Relaxed point defects in HoGaO3 (P63cm)

Each is one defect in a periodic cell, named by the atoms that it adds and removes. Nearby atoms may have rearranged, and its site needn't be the most stable one. Unless it was free, the lattice is the bulk crystal's, which may come from another functional.

One interstitial Ga atom (Ga19Ho18O54, charge +2, atomic moments summing to 0.8 μB), loosely relaxed in r2SCAN:
91
Lattice="9.0247 5.2104 0 0 10.4208 0 0 0 11.5968" pbc="T T T"
Ho 9.013 5.225 0.029
Ho 2.976 1.767 0.398
Ho 6.002 3.514 0.399
Ho 6.008 6.959 0.46
Ho 2.991 8.703 0.467
Ho 9.013 8.695 0.46
Ho 9.012 12.179 0.466
O 5.13 11.95 1.097
O 2.084 3.643 1.241
O 4.823 5.224 1.24
O 2.071 6.829 1.271
O 8.077 6.847 1.306
O 1.873 10.445 1.302
O 8.062 14.019 1.302
O 5.152 9.051 1.371
O 7.63 10.482 1.371
Ga 5.895 10.626 2.209
O 2.995 1.828 2.905
O 0.085 3.475 2.914
O 5.938 3.527 2.906
O 0.023 6.898 2.939
O 5.968 6.871 2.915
O 3.034 8.637 2.94
Ga 2.015 3.51 3.152
Ga 4.972 5.216 3.151
Ga 8.018 6.949 3.179
Ga 1.999 6.953 3.173
Ga 2.01 10.423 3.175
Ga 8.014 13.889 3.174
Ga 4.936 8.398 3.328
Ga 8.303 10.342 3.327
Ga 4.82 12.484 3.333
O 2.995 5.227 3.411
O 0.001 10.413 3.397
O 6.444 9.672 3.671
O 1.947 3.337 5.037
O 5.156 5.189 5.037
O 1.917 7.095 5.047
O 7.931 7.1 5.02
O 2.179 10.436 5.019
O 7.918 13.748 5.018
O 4.946 12.267 5.133
O 4.83 8.458 5.159
O 8.304 10.464 5.158
Ho 3 5.219 5.805
Ho 9.018 5.216 5.762
Ho 6.046 10.364 5.854
Ho 2.983 1.74 6.306
Ho 0.038 3.466 6.299
Ho 6.022 3.494 6.305
Ho 5.999 6.908 6.298
Ho 0.028 6.971 6.314
Ho 2.968 8.669 6.314
O 6.967 8.768 7.049
O 0.906 1.569 7.089
O 3.924 3.62 7.1
O 1.19 5.21 7.122
O 7.207 5.207 7.089
O 3.913 6.782 7.123
O 0.887 8.88 7.099
O 4.141 10.416 7.054
O 6.953 12.04 7.054
O 2.976 1.745 8.772
O 0.008 3.463 8.763
O 6.023 3.504 8.771
O 6.02 6.933 8.763
O 0.024 6.972 8.76
O 2.972 8.674 8.761
Ga 7.055 8.618 8.914
Ga 3.928 10.413 8.903
Ga 7.063 12.223 8.903
Ga 0.987 1.734 8.978
Ga 3.998 3.493 8.97
Ga 0.996 5.218 8.99
Ga 7.026 5.219 8.977
Ga 4.004 6.955 8.991
Ga 0.989 8.703 8.988
O 6.022 10.407 9.025
O 2.993 5.234 9.274
O 9.016 5.222 9.272
O 4.083 3.344 10.834
O 7.093 8.55 10.805
O 3.84 10.408 10.774
O 7.111 12.296 10.774
O 1.042 1.894 10.872
O 0.77 5.226 10.868
O 6.859 5.252 10.871
O 4.109 7.153 10.869
O 1.068 8.566 10.884
Ho 6.011 10.425 11.157
Ho 2.988 5.239 11.586

O in place of one Ho atom (Ga18Ho17O55, charge +1, atomic moments summing to 1.7 μB), loosely relaxed in r2SCAN:
90
Lattice="9.0247 5.2104 0 0 10.4208 0 0 0 11.5968" pbc="T T T"
Ho 3.016 5.226 0.01
Ho 6.014 10.419 0.027
Ho 3.01 1.799 0.383
Ho 0.051 3.507 0.381
Ho 6.036 6.9 0.401
Ho 2.955 8.68 0.402
Ho 9.019 12.212 0.447
Ho 6.062 13.919 0.446
O 0.119 0.209 0.707
O 8.449 6.531 1.219
O 1.429 10.584 1.219
O 2.097 3.634 1.314
O 4.859 5.217 1.307
O 2.085 6.817 1.304
O 5.067 8.78 1.278
O 7.876 10.417 1.278
O 5.082 12.03 1.28
O 8.085 14.009 1.386
O 6.212 6.931 2.841
O 2.894 8.844 2.841
O 8.959 8.572 2.889
O 2.942 12.045 2.889
O 9.002 12.133 2.995
O 6.005 13.863 2.996
Ga 5.033 8.716 3.127
Ga 1.983 3.438 3.166
Ga 5.04 5.181 3.168
Ga 1.965 6.957 3.167
Ga 8.021 10.395 3.153
Ga 4.992 12.144 3.154
Ga 7.993 13.848 3.24
Ga 8.062 6.917 3.303
Ga 1.958 10.441 3.304
O 3.003 5.205 3.439
O 6.017 10.421 3.408
O 0.001 0.003 3.516
O 1.9 3.292 5.025
O 5.207 5.236 5.029
O 1.93 7.128 5.029
O 4.906 8.497 4.971
O 8.192 10.378 5.03
O 4.891 12.285 5.03
O 7.942 13.759 5.099
O 7.951 7.07 5.155
O 2.147 10.422 5.155
Ho 3.008 5.211 5.764
Ho 6.008 10.409 5.768
Ho 9.016 15.616 5.882
Ho 6.003 6.946 6.306
Ho 3.013 8.671 6.304
Ho 9.016 8.692 6.314
Ho 9.02 12.133 6.272
Ho 3.02 12.153 6.313
Ho 5.997 13.878 6.273
O 3.917 3.641 7.073
O 1.195 5.213 7.073
O 3.918 6.786 7.082
O 0.919 8.804 7.146
O 6.908 8.837 7.079
O 4.199 10.4 7.08
O 6.922 11.989 7.066
O 0.916 1.587 7.164
O 7.169 5.198 7.151
O 8.984 8.745 8.741
O 8.996 12.115 8.736
O 3.081 12.153 8.74
O 5.993 13.846 8.734
O 5.991 6.985 8.763
O 3.052 8.679 8.764
Ga 1.056 1.825 9.006
Ga 4.021 3.476 8.972
Ga 0.999 5.219 8.972
Ga 6.926 5.195 9.011
Ga 4.013 6.949 8.979
Ga 1.038 8.594 9.009
Ga 7.008 8.691 8.982
Ga 4.022 10.415 8.983
Ga 7.007 12.138 8.969
O 0.007 10.419 9.139
O 3.016 5.225 9.246
O 6.004 10.401 9.265
O 1.212 2.1 10.77
O 6.732 5.203 10.809
O 1.133 8.442 10.81
O 4.1 3.355 10.855
O 0.854 5.231 10.855
O 4.099 7.105 10.877
O 7.117 8.522 10.883
O 3.82 10.427 10.883
O 7.091 12.286 10.851

O in place of one Ho atom (Ga18Ho17O55, charge -1), loosely relaxed in r2SCAN:
90
Lattice="9.0247 5.2104 0 0 10.4208 0 0 0 11.5968" pbc="T T T"
Ho 6.013 10.413 0.041
Ho 2.942 1.718 0.412
Ho 6.054 3.514 0.413
Ho 0.053 6.914 0.378
Ho 2.997 8.615 0.379
Ho 6.064 6.918 0.462
Ho 9.015 8.621 0.461
O 0.137 10.173 0.816
O 2.098 3.596 1.32
O 4.85 5.185 1.321
O 2.102 6.767 1.321
O 5.066 8.808 1.289
O 1.515 10.193 1.289
O 7.875 10.428 1.289
O 5.071 12.045 1.284
O 8.454 14.189 1.288
O 7.962 7.038 1.435
O 2.953 8.75 2.939
O 2.919 12.009 2.877
O 8.983 12.226 2.941
O 6.178 13.891 2.877
O 0.034 3.543 3.064
O 5.926 6.947 3.064
Ga 5.025 12.126 3.136
Ga 1.984 3.467 3.186
Ga 5.02 5.221 3.187
Ga 1.989 6.962 3.179
Ga 7.975 7.018 3.243
Ga 4.97 8.671 3.167
Ga 8.042 10.442 3.167
Ga 1.938 10.394 3.276
Ga 8.069 13.932 3.273
O 6.016 10.404 3.413
O 3.004 5.203 3.456
O 9.003 5.235 3.531
O 1.912 7.097 5.043
O 4.905 12.332 4.984
O 1.953 3.294 5.055
O 5.184 5.161 5.055
O 7.928 7.095 5.103
O 4.889 8.559 5.051
O 2.139 10.411 5.135
O 8.179 10.457 5.05
O 7.952 13.766 5.133
Ho 3.009 5.195 5.781
Ho 6.005 10.426 5.758
Ho 9.012 5.216 5.904
Ho 5.993 6.955 6.282
Ho 3.013 8.685 6.315
Ho 9.017 8.7 6.28
Ho 9.01 12.145 6.313
Ho 3.008 12.154 6.312
Ho 6.007 13.884 6.312
O 0.931 1.634 7.121
O 3.92 3.616 7.095
O 1.19 5.203 7.082
O 7.13 5.214 7.12
O 3.91 6.774 7.084
O 0.935 8.787 7.126
O 6.914 8.854 7.061
O 4.204 10.434 7.07
O 6.901 11.989 7.069
O 6.009 7 8.723
O 3.083 8.711 8.727
O 8.975 8.709 8.723
O 8.956 12.1 8.727
O 3.05 12.13 8.755
O 6.008 13.836 8.753
Ga 0.959 1.688 9.031
Ga 4.018 3.447 8.989
Ga 0.985 5.192 8.974
Ga 7.067 5.217 9.029
Ga 4.025 6.95 8.976
Ga 0.976 8.721 9.015
Ga 7.007 8.696 8.965
Ga 4.02 10.423 8.978
Ga 7.004 12.146 8.977
O 9.021 15.618 9.13
O 3.019 5.179 9.24
O 5.998 10.443 9.262
O 1.249 8.246 10.738
O 1.179 2.043 10.807
O 0.859 5.189 10.844
O 6.646 5.204 10.804
O 4.088 7.057 10.844
O 7.082 8.561 10.84
O 4.107 3.292 10.88
O 3.826 10.407 10.882
O 7.113 12.304 10.882
Ho 3.02 5.177 11.595

O in place of one Ho atom (Ga18Ho17O55, charge -3), loosely relaxed in r2SCAN:
90
Lattice="9.0247 5.2104 0 0 10.4208 0 0 0 11.5968" pbc="T T T"
Ho 2.947 5.181 0.005
Ho 6.072 7.034 0.442
Ho 3.004 8.711 0.445
Ho 2.94 1.797 0.504
Ho 6.044 3.511 0.512
Ho 0.008 6.856 0.5
O 8.231 7.325 0.659
O 4.871 5.265 1.305
O 2.113 6.84 1.309
O 5.062 8.862 1.315
O 1.826 10.424 1.323
O 5.065 12.064 1.304
O 8.147 13.981 1.303
O 2.23 3.661 1.38
O 7.745 10.558 1.375
O 7.911 6.199 1.613
O 6.033 3.505 2.992
O 0.061 6.944 3.038
O 3.003 8.703 3.003
O 2.996 12.124 3.038
O 6.006 7.05 3.057
Ga 1.957 3.467 3.165
Ga 5.022 5.269 3.166
Ga 2.021 6.969 3.194
O 8.985 8.627 3.195
Ga 4.987 8.723 3.199
Ga 2.013 10.42 3.209
Ga 8.035 10.381 3.158
Ga 5.004 12.174 3.17
Ga 8.065 13.884 3.173
Ga 8.002 6.994 3.31
O 3.024 5.273 3.48
O 5.964 10.43 3.486
O 0.056 10.388 3.557
O 5.182 5.245 5.047
O 4.938 12.325 5.05
O 1.953 3.363 5.057
O 1.938 7.121 5.085
O 4.919 8.563 5.093
O 2.194 10.426 5.101
O 8.162 10.445 5.054
O 7.949 13.755 5.058
O 7.923 7.044 5.159
Ho 3.013 5.234 5.788
Ho 0.018 10.405 5.84
Ho 6.008 10.447 5.795
Ho 0.004 3.49 6.226
Ho 6.021 3.492 6.246
Ho 3.035 1.762 6.263
Ho 5.994 6.95 6.3
Ho 0 6.959 6.262
Ho 3.018 8.704 6.31
O 3.952 3.659 7.049
O 6.937 12.053 7.047
O 0.943 1.623 7.07
O 1.16 5.212 7.081
O 7.174 5.198 7.061
O 3.9 6.814 7.092
O 0.936 8.827 7.092
O 6.937 8.848 7.067
O 4.187 10.43 7.08
O 3.09 12.203 8.644
O 6.013 3.49 8.714
O 5.992 6.901 8.673
O 9.011 8.684 8.727
O 8.997 12.197 8.684
O 3.022 8.71 8.755
Ga 1.02 1.753 8.94
Ga 7.004 8.724 8.933
Ga 4.032 3.484 8.963
Ga 0.991 5.213 8.972
Ga 6.997 5.209 8.962
Ga 4.015 6.941 8.99
Ga 0.994 8.685 8.984
Ga 4.027 10.482 8.987
Ga 7.021 12.212 8.962
O 3.049 5.187 9.187
O 8.964 5.19 9.15
O 6.013 10.559 9.152
O 1.344 1.633 10.694
O 6.714 8.596 10.684
O 4.119 3.343 10.841
O 6.836 5.2 10.826
O 0.917 5.403 10.768
O 4.064 7.073 10.85
O 1.079 8.579 10.836
O 7.115 12.35 10.837
O 3.886 10.442 10.85
Ho 0.024 0.078 11.539
Ho 6.068 10.44 11.589

O in place of one Ho atom (Ga18Ho17O55, charge -5), loosely relaxed in r2SCAN:
90
Lattice="9.0247 5.2104 0 0 10.4208 0 0 0 11.5968" pbc="T T T"
Ho 3.011 5.193 0.024
Ho 6.017 10.405 0.043
Ho 0.005 3.391 0.439
Ho 6.077 6.892 0.448
Ho 0.024 6.972 0.516
Ho 2.966 8.672 0.515
Ho 2.956 12.109 0.47
Ho 6.086 13.908 0.452
O 5.096 8.785 1.337
O 7.883 10.397 1.336
O 5.09 12.021 1.322
O 2.095 3.588 1.357
O 4.868 5.175 1.35
O 2.113 6.751 1.395
O 8.043 6.909 1.394
O 1.956 10.408 1.372
O 8.052 13.922 1.374
O 5.992 13.878 3.046
O 3.027 1.751 3.052
O 0.041 3.473 3.053
O 0.021 6.91 3.065
O 5.989 6.899 3.051
O 3.02 8.642 3.058
Ga 2.006 3.442 3.236
Ga 5.04 5.18 3.233
Ga 2.016 6.92 3.225
Ga 8.02 6.948 3.239
Ga 5.01 8.615 3.198
Ga 2.006 10.417 3.2
Ga 8.073 10.387 3.202
Ga 5.008 12.165 3.2
Ga 8.019 13.887 3.205
O 3.037 5.163 3.492
O 0.001 10.409 3.509
O 6.025 10.396 3.455
O 1.918 3.292 5.121
O 5.217 5.173 5.123
O 1.935 7.065 5.06
O 7.948 7.063 5.134
O 4.944 8.493 5.073
O 2.157 10.427 5.082
O 8.21 10.38 5.082
O 4.943 12.281 5.087
O 7.932 13.766 5.091
Ho 3.023 5.179 5.801
Ho 6.036 10.371 5.781
Ho 0.002 10.417 5.864
Ho 0.02 6.927 6.277
Ho 3.016 8.653 6.274
Ho 3.03 12.133 6.347
Ho 5.987 6.931 6.431
Ho 6.02 13.849 6.375
Ho 0.003 3.502 6.452
O 6.902 8.822 7.039
O 3.913 3.615 7.126
O 1.264 5.291 7.06
O 3.826 6.764 7.058
O 0.958 8.774 7.059
O 4.21 10.365 7.056
O 6.969 11.936 7.057
O 0.982 1.588 7.174
O 7.17 5.143 7.2
O 5.692 7.21 8.689
O 3.036 8.696 8.715
O 8.856 9.236 8.654
O 3.144 12.068 8.732
O 8.995 12.177 8.712
O 5.972 13.679 8.727
Ga 4.045 3.384 9.025
Ga 1.012 5.333 9.033
Ga 3.928 6.97 9.031
O 8.069 6.988 9.014
Ga 1.086 8.552 9.039
Ga 7.073 8.578 9.008
Ga 4.066 10.387 8.981
Ga 7.01 12.082 8.98
Ga 0.86 1.49 9.097
Ga 7.329 5.319 9.102
O 2.998 5.219 9.266
O 0.211 10.103 9.312
O 6 10.415 9.257
O 1.291 2.162 10.736
O 6.544 5.17 10.733
O 1.349 8.079 10.801
O 4.093 3.317 10.886
O 0.867 5.219 10.928
O 4.07 7.062 10.929
O 7.054 8.595 10.938
O 3.858 10.368 10.874
O 7.136 12.244 10.872

O in place of one Ho atom (Ga18Ho17O55, charge +2, atomic moments summing to 0.8 μB), loosely relaxed in r2SCAN:
90
Lattice="9.0247 5.2104 0 0 10.4208 0 0 0 11.5968" pbc="T T T"
Ho 3.012 5.219 0.018
Ho 6.011 10.413 0.031
Ho 3.016 1.801 0.378
Ho 0.05 3.511 0.38
Ho 6.033 3.492 0.418
Ho 6.017 6.901 0.392
Ho 0.007 6.968 0.41
Ho 2.968 8.662 0.393
O 0.091 0.164 0.664
O 8.445 6.445 1.149
O 1.353 10.544 1.145
O 2.093 3.625 1.316
O 4.86 5.206 1.312
O 2.075 6.812 1.311
O 5.066 8.775 1.286
O 7.879 10.417 1.281
O 5.082 12.034 1.282
O 8.131 14.067 1.361
O 6.24 6.918 2.821
O 2.866 8.864 2.819
O 8.95 8.546 2.864
O 2.926 12.024 2.864
O 8.959 12.196 2.958
O 6.081 13.859 2.957
Ga 5.04 8.724 3.126
Ga 8.002 10.409 3.147
Ga 5.012 12.137 3.147
Ga 1.979 3.429 3.166
Ga 5.052 5.185 3.165
Ga 1.962 6.971 3.164
Ga 8.013 13.883 3.281
O 3.003 5.204 3.434
Ga 8.053 6.94 3.354
Ga 1.983 10.445 3.355
O 6.016 10.422 3.405
O 0.014 0.026 3.49
O 1.894 3.283 5.02
O 5.223 5.228 5.017
O 1.913 7.139 5.016
O 4.902 8.495 4.961
O 8.201 10.391 5.011
O 4.896 12.299 5.011
O 7.958 13.786 5.13
O 7.951 7.071 5.187
O 2.146 10.422 5.188
Ho 3.007 5.212 5.748
Ho 6.009 10.41 5.774
Ho 9.023 5.209 5.917
Ho 6 6.948 6.315
Ho 3.016 8.671 6.315
Ho 9.018 8.701 6.32
Ho 9.02 12.139 6.283
Ho 3.026 12.162 6.321
Ho 6.001 13.883 6.282
O 3.919 3.65 7.067
O 1.2 5.219 7.068
O 3.913 6.78 7.078
O 6.907 8.841 7.086
O 4.202 10.404 7.086
O 6.921 11.991 7.07
O 0.929 1.61 7.172
O 7.158 5.204 7.161
O 0.926 8.801 7.159
O 5.984 13.85 8.748
O 5.982 6.977 8.778
O 3.053 8.67 8.777
O 8.992 8.751 8.752
O 9 12.106 8.751
O 3.084 12.165 8.753
Ga 1.066 1.846 9.014
Ga 4.017 3.479 8.969
Ga 1.003 5.217 8.969
Ga 6.917 5.196 9.018
Ga 4.01 6.946 8.98
Ga 1.043 8.588 9.016
Ga 7.008 8.69 8.988
Ga 4.023 10.414 8.988
Ga 7.005 12.135 8.972
O 0.007 0.011 9.137
O 3.013 5.218 9.249
O 6.006 10.401 9.275
O 1.206 2.089 10.788
O 6.73 5.195 10.818
O 1.137 8.425 10.817
O 4.095 3.351 10.865
O 0.853 5.218 10.864
O 4.095 7.093 10.884
O 7.117 8.517 10.89
O 3.817 10.422 10.89
O 7.09 12.285 10.86

O in place of one Ho atom (Ga18Ho17O55, charge -2, atomic moments summing to 0.9 μB), loosely relaxed in r2SCAN:
90
Lattice="9.0247 5.2104 0 0 10.4208 0 0 0 11.5968" pbc="T T T"
Ho 2.928 5.166 0.02
Ho 6.051 10.441 0.022
Ho 6 6.993 0.413
O 8.44 7.524 0.429
Ho 2.952 1.776 0.529
Ho 6.013 3.484 0.5
Ho 2.999 8.693 0.464
Ho 9.019 12.068 0.51
O 4.878 5.254 1.308
O 2.099 6.826 1.314
O 5.067 8.82 1.313
O 1.808 10.4 1.314
O 5.066 12.043 1.314
O 8.119 14.042 1.3
O 2.221 3.64 1.382
O 8.142 6.588 1.447
O 7.74 10.552 1.382
O 6.019 3.484 2.985
O 0.044 6.973 3.027
O 6.09 6.999 2.982
O 3.008 8.695 3.004
O 2.991 12.105 3.029
Ga 1.963 3.472 3.171
Ga 5.027 5.237 3.174
Ga 2.011 6.968 3.197
Ga 5.007 8.693 3.193
O 8.999 8.673 3.184
Ga 2.005 10.419 3.197
Ga 8.035 10.403 3.168
Ga 4.994 12.153 3.181
Ga 8.035 13.899 3.172
Ga 8.032 7.05 3.327
O 3.03 5.272 3.479
O 9.013 5.258 3.489
O 5.952 10.41 3.485
O 5.19 5.247 5.049
O 1.951 3.357 5.061
O 1.923 7.103 5.085
O 4.934 8.523 5.074
O 2.158 10.418 5.082
O 8.154 10.456 5.062
O 4.93 12.315 5.056
O 7.947 13.773 5.053
O 7.918 7.078 5.171
Ho 3.015 5.232 5.795
Ho 0 10.418 5.822
Ho 6 10.435 5.799
Ho 0.003 3.5 6.245
Ho 3.025 1.751 6.269
Ho 6.013 3.487 6.253
Ho 5.997 6.946 6.323
Ho 3.01 8.689 6.287
Ho 9.014 12.175 6.27
O 0.931 1.621 7.08
O 3.945 3.641 7.063
O 1.157 5.217 7.096
O 7.173 5.193 7.076
O 3.903 6.812 7.098
O 0.934 8.839 7.082
O 6.935 8.849 7.089
O 4.174 10.414 7.086
O 6.919 12.046 7.061
O 6.008 3.489 8.747
O 5.996 6.906 8.707
O 3.068 12.183 8.675
O 8.985 12.203 8.689
O 3.012 8.688 8.759
O 9.011 8.679 8.761
Ga 1.007 1.754 8.945
Ga 4.02 3.477 8.976
Ga 0.991 5.216 8.982
Ga 6.996 5.201 8.97
Ga 4.006 6.933 8.992
Ga 0.994 8.669 8.966
Ga 7.018 8.718 8.953
Ga 4.019 10.454 8.995
Ga 7.012 12.198 8.969
O 3.051 5.187 9.2
O 8.967 5.182 9.161
O 6.018 10.515 9.182
O 1.312 1.636 10.725
O 6.773 8.565 10.74
O 0.903 5.401 10.779
O 1.083 8.554 10.827
O 7.106 12.336 10.847
O 4.096 3.33 10.853
O 6.854 5.216 10.85
O 4.075 7.064 10.861
O 3.871 10.418 10.858
Ho 0.033 10.396 11.495

O in place of one Ho atom (Ga18Ho17O55, charge -4, atomic moments summing to 0.9 μB), loosely relaxed in r2SCAN:
90
Lattice="9.0247 5.2104 0 0 10.4208 0 0 0 11.5968" pbc="T T T"
Ho 3.012 5.186 0.035
Ho 6.011 10.404 0.064
Ho 0.002 3.375 0.438
Ho 6.108 13.924 0.414
Ho 6.062 6.899 0.486
Ho 0.017 6.965 0.522
Ho 2.952 8.679 0.503
Ho 2.969 12.121 0.491
O 4.87 5.167 1.339
O 5.084 8.787 1.34
O 7.885 10.378 1.334
O 5.104 12.039 1.321
O 2.082 3.596 1.36
O 2.105 6.752 1.387
O 8.04 6.901 1.388
O 1.962 10.415 1.376
O 8.049 13.905 1.387
O 3.031 1.759 3.068
O 0.034 3.459 3.065
O 5.994 3.466 3.055
O 0.018 6.893 3.082
O 5.98 6.89 3.059
O 3.008 8.625 3.06
Ga 2.002 3.447 3.234
Ga 5.033 5.166 3.231
Ga 2.01 6.91 3.23
Ga 8.024 6.932 3.227
Ga 4.996 8.614 3.2
Ga 2.005 10.408 3.2
Ga 8.063 10.373 3.204
Ga 5.015 12.176 3.2
Ga 8.009 13.879 3.22
O 3.037 5.165 3.498
O 6.018 10.394 3.454
O 9.021 15.613 3.514
O 1.906 3.308 5.118
O 5.199 5.158 5.134
O 1.932 7.045 5.084
O 7.938 7.048 5.126
O 4.935 8.495 5.073
O 2.161 10.404 5.076
O 8.199 10.359 5.09
O 4.962 12.29 5.092
O 7.93 13.762 5.112
Ho 3.016 5.17 5.819
Ho 6.025 10.379 5.778
Ho 0.013 10.405 5.866
Ho 0.007 6.916 6.278
Ho 3.015 8.65 6.284
Ho 3.035 12.13 6.301
Ho 5.985 6.914 6.364
Ho 9.006 8.661 6.392
Ho 6.02 13.848 6.407
O 1.007 1.58 7.131
O 3.891 3.602 7.131
O 1.222 5.24 7.104
O 3.855 6.765 7.081
O 0.956 8.765 7.081
O 6.861 8.806 7.058
O 4.201 10.372 7.061
O 6.971 11.923 7.067
O 7.188 5.178 7.224
O 8.827 9.231 8.619
O 5.8 7.043 8.721
O 3.055 8.678 8.727
O 3.092 12.047 8.734
O 8.997 12.158 8.719
O 5.923 13.631 8.726
Ga 4.031 3.374 9.026
Ga 3.967 6.942 9.03
O 8.251 7.205 8.958
Ga 1.051 8.587 9.042
Ga 6.956 8.636 8.996
Ga 4.045 10.375 8.983
Ga 7.003 12.085 8.984
Ga 1.036 1.469 9.08
Ga 1.053 5.351 9.053
Ga 7.304 5.525 9.087
O 3.005 5.215 9.267
O 0.193 10.192 9.272
O 5.982 10.395 9.252
O 1.317 2.184 10.739
O 6.626 5.22 10.734
O 1.307 8.127 10.798
O 4.096 3.323 10.884
O 0.857 5.207 10.908
O 4.078 7.062 10.915
O 7.035 8.581 10.908
O 3.854 10.381 10.874
O 7.133 12.229 10.866

O in place of one Ga atom (Ga17Ho18O55, charge +1, atomic moments summing to 1.7 μB), loosely relaxed in r2SCAN:
90
Lattice="9.0247 5.2104 0 0 10.4208 0 0 0 11.5968" pbc="T T T"
Ho 3.005 5.226 0.016
Ho 6.016 10.433 0.002
Ho 3.003 8.705 0.345
Ho 9.02 8.673 0.444
Ho 6.006 6.951 0.507
Ho 9.013 12.161 0.496
Ho 6.025 13.896 0.484
Ho 3.046 1.818 0.572
O 1.834 10.46 1.155
O 2.019 3.701 1.258
O 4.841 5.215 1.32
O 8.09 6.824 1.263
O 7.858 10.388 1.282
O 5.176 12 1.288
O 8.103 14.017 1.283
O 2.134 6.923 1.383
O 5.003 8.825 1.357
O 3.176 2.039 2.872
O 0.001 3.45 2.972
O 6.013 3.491 2.977
O 6.038 6.964 2.972
O 8.973 12.102 2.964
O 2.909 8.94 3.089
Ga 2.001 3.463 3.18
Ga 5.014 5.208 3.188
Ga 1.845 6.762 3.215
Ga 8.029 6.925 3.182
Ga 5.227 8.708 3.206
Ga 8.034 10.378 3.191
Ga 5.016 12.228 3.183
Ga 7.966 13.927 3.189
O 2.961 5.193 3.453
O 8.7 5.205 3.516
O 2.342 10.113 3.506
O 6.071 10.422 3.46
O 2.265 10.228 4.872
O 5.159 5.208 5.049
O 1.935 7.107 5.037
O 4.902 8.543 5.035
O 1.92 3.318 5.084
O 7.927 7.142 5.091
O 8.205 10.403 5.084
O 4.942 12.27 5.075
O 7.929 13.677 5.082
Ho 3.001 5.189 5.795
Ho 8.949 5.199 5.75
Ho 6.026 10.418 5.814
Ho 3.041 1.792 6.299
Ho 0.004 3.455 6.293
Ho 6.031 6.941 6.264
Ho 9.017 12.151 6.291
Ho 6.023 13.879 6.266
Ho 3.048 8.59 6.381
O 0.961 1.528 7.05
O 3.93 3.609 7.095
O 1.186 5.211 7.11
O 7.184 5.2 7.061
O 3.941 6.76 7.105
O 6.919 8.825 7.114
O 0.959 8.856 7.055
O 4.123 10.405 7.067
O 6.924 12.004 7.109
O 3.029 1.756 8.743
O 6.019 6.924 8.747
O 0.001 6.973 8.733
O 0.015 3.443 8.772
O 6.011 3.486 8.763
O 3.027 8.664 8.802
Ga 1.023 1.72 8.963
Ga 4.021 3.478 9.001
Ga 1.01 5.217 8.982
Ga 7.003 5.207 8.966
Ga 4.043 6.917 8.995
Ga 0.986 8.687 8.956
Ga 7.011 8.671 8.985
Ga 4.008 10.442 8.978
Ga 7.019 12.167 8.984
O 8.997 5.206 9.216
O 5.987 10.431 9.236
O 3.031 5.208 9.251
O 1.112 1.839 10.848
O 0.845 5.255 10.843
O 1.057 8.547 10.834
O 7.06 8.539 10.848
O 4.089 3.359 10.883
O 6.822 5.223 10.851
O 4.102 7.094 10.864
O 3.839 10.471 10.861
O 7.114 12.29 10.85
Ho 8.953 5.217 11.569

O in place of one Ga atom (Ga17Ho18O55, charge -1), loosely relaxed in r2SCAN:
90
Lattice="9.0247 5.2104 0 0 10.4208 0 0 0 11.5968" pbc="T T T"
Ho 0.033 0.018 0.042
Ho 2.994 5.222 0.002
Ho 6.008 3.474 0.471
Ho 5.997 6.953 0.486
Ho 9.011 8.684 0.463
Ho 2.966 8.762 0.452
Ho 9.018 12.17 0.496
Ho 2.982 1.734 0.62
O 1.859 10.419 1.117
O 2.013 3.709 1.262
O 4.834 5.216 1.302
O 8.071 6.842 1.277
O 2.104 6.87 1.338
O 5.051 8.84 1.326
O 7.852 10.42 1.293
O 5.16 11.993 1.283
O 8.086 14.016 1.276
O 3.183 2.094 2.914
O 6.006 3.496 2.966
O 5.99 6.97 2.976
O 9.011 8.691 2.979
O 8.996 12.152 2.979
O 3.034 8.652 3.134
Ga 2.013 3.512 3.171
Ga 5.015 5.216 3.185
Ga 1.918 6.908 3.218
Ga 7.992 6.947 3.185
Ga 5.097 8.712 3.209
Ga 8.028 10.413 3.188
Ga 5.006 12.223 3.175
Ga 7.964 13.927 3.183
O 8.63 5.221 3.514
O 2.994 5.254 3.455
O 2.424 9.982 3.49
O 6.039 10.428 3.461
O 2.26 10.2 4.936
O 1.912 3.354 5.075
O 5.174 5.205 5.062
O 1.914 7.074 5.092
O 7.922 7.158 5.091
O 4.947 8.539 5.085
O 8.195 10.415 5.077
O 4.964 12.283 5.077
O 7.923 13.673 5.086
Ho 8.983 5.191 5.696
Ho 3.008 5.195 5.799
Ho 6.027 10.419 5.804
Ho 3.034 1.762 6.232
Ho 0.007 3.462 6.287
Ho 6.042 6.938 6.283
Ho 9.017 12.151 6.297
Ho 6.025 13.883 6.284
Ho 3.043 8.606 6.365
O 0.956 1.535 7.038
O 3.922 3.588 7.089
O 1.186 5.208 7.105
O 7.212 5.197 7.079
O 3.948 6.758 7.115
O 6.928 8.83 7.106
O 0.939 8.852 7.074
O 4.145 10.416 7.078
O 6.922 12.003 7.105
O 3.011 1.74 8.729
O 0.004 3.455 8.733
O 6.027 6.937 8.747
O 9.018 12.165 8.727
O 6.011 3.477 8.753
O 3.018 8.671 8.766
Ga 1.019 1.727 8.962
Ga 4.005 3.46 8.996
Ga 1 5.211 8.977
Ga 7.023 5.208 8.983
Ga 4.029 6.934 9.001
Ga 0.991 8.687 8.967
Ga 7.02 8.678 8.979
Ga 4.008 10.435 8.975
Ga 7.02 12.158 8.98
O 0.002 0.005 9.238
O 3.011 5.203 9.239
O 6.019 10.424 9.217
O 1.079 1.918 10.829
O 0.823 5.243 10.834
O 6.828 5.22 10.847
O 1.059 8.507 10.822
O 7.071 8.544 10.842
O 3.882 10.451 10.833
O 7.106 12.296 10.842
O 4.076 3.339 10.867
O 4.093 7.093 10.854
Ho 6.008 10.431 11.587
